Relaxed crystal structures

TlAs4O6Br (P6/mmm), relaxed in optB86b-vdW:
{"group": "P6/mmm", "cell": {"a": 5.308, "c": 9.026}, "sites": [["Tl", "1a", 0, 0, 0], ["As", "4h", "1/3", "2/3", 0.2969], ["O", "6i", 0.5, 0, 0.1872], ["Br", "1b", 0, 0, 0.5]]}

KAs4O6I (P6/mmm), relaxed in optB86b-vdW:
{"group": "P6/mmm", "cell": {"a": 5.316, "c": 9.04}, "sites": [["K", "1a", 0, 0, 0], ["As", "4h", "1/3", "2/3", 0.2862], ["O", "6i", 0.5, 0, 0.1764], ["I", "1b", 0, 0, 0.5]]}

CsAs4O6I (P6/mmm), relaxed in optB86b-vdW:
{"group": "P6/mmm", "cell": {"a": 5.342, "c": 9.632}, "sites": [["Cs", "1a", 0, 0, 0], ["As", "4h", "1/3", "2/3", 0.2998], ["O", "6i", 0.5, 0, 0.1972], ["I", "1b", 0, 0, 0.5]]}

CsSb4O6Cl (P6/mmm), relaxed in optB86b-vdW:
{"group": "P6/mmm", "cell": {"a": 5.78, "c": 9.54}, "sites": [["Cs", "1a", 0, 0, 0], ["Sb", "4h", "1/3", "2/3", 0.2972], ["O", "6i", 0.5, 0, 0.1836], ["Cl", "1b", 0, 0, 0.5]]}

CsSb4O6I (P6/mmm), relaxed in optB86b-vdW:
{"group": "P6/mmm", "cell": {"a": 5.819, "c": 9.629}, "sites": [["Cs", "1a", 0, 0, 0], ["Sb", "4h", "1/3", "2/3", 0.2928], ["O", "6i", 0.5, 0, 0.1809], ["I", "1b", 0, 0, 0.5]]}

NaAs4O6I (P6/mmm), relaxed in optB86b-vdW:
{"group": "P6/mmm", "cell": {"a": 5.297, "c": 8.91}, "sites": [["Na", "1a", 0, 0, 0], ["As", "4h", "1/3", "2/3", 0.2819], ["O", "6i", 0.5, 0, 0.17], ["I", "1b", 0, 0, 0.5]]}

BaAs4O6Te (P6/mmm), relaxed in optB86b-vdW:
{"group": "P6/mmm", "cell": {"a": 5.269, "c": 8.471}, "sites": [["Ba", "1a", 0, 0, 0], ["As", "4h", "1/3", "2/3", 0.2989], ["O", "6i", 0.5, 0, 0.1731], ["Te", "1b", 0, 0, 0.5]]}

BaAs4O6S (P6/mmm), relaxed in optB86b-vdW:
{"group": "P6/mmm", "cell": {"a": 5.217, "c": 8.316}, "sites": [["Ba", "1a", 0, 0, 0], ["As", "4h", "1/3", "2/3", 0.3049], ["O", "6i", 0.5, 0, 0.1767], ["S", "1b", 0, 0, 0.5]]}

CsAs4O6F (P6/mmm), relaxed in optB86b-vdW:
{"group": "P6/mmm", "cell": {"a": 5.278, "c": 9.405}, "sites": [["Cs", "1a", 0, 0, 0], ["As", "4h", "1/3", "2/3", 0.3122], ["O", "6i", 0.5, 0, 0.2066], ["F", "1b", 0, 0, 0.5]]}
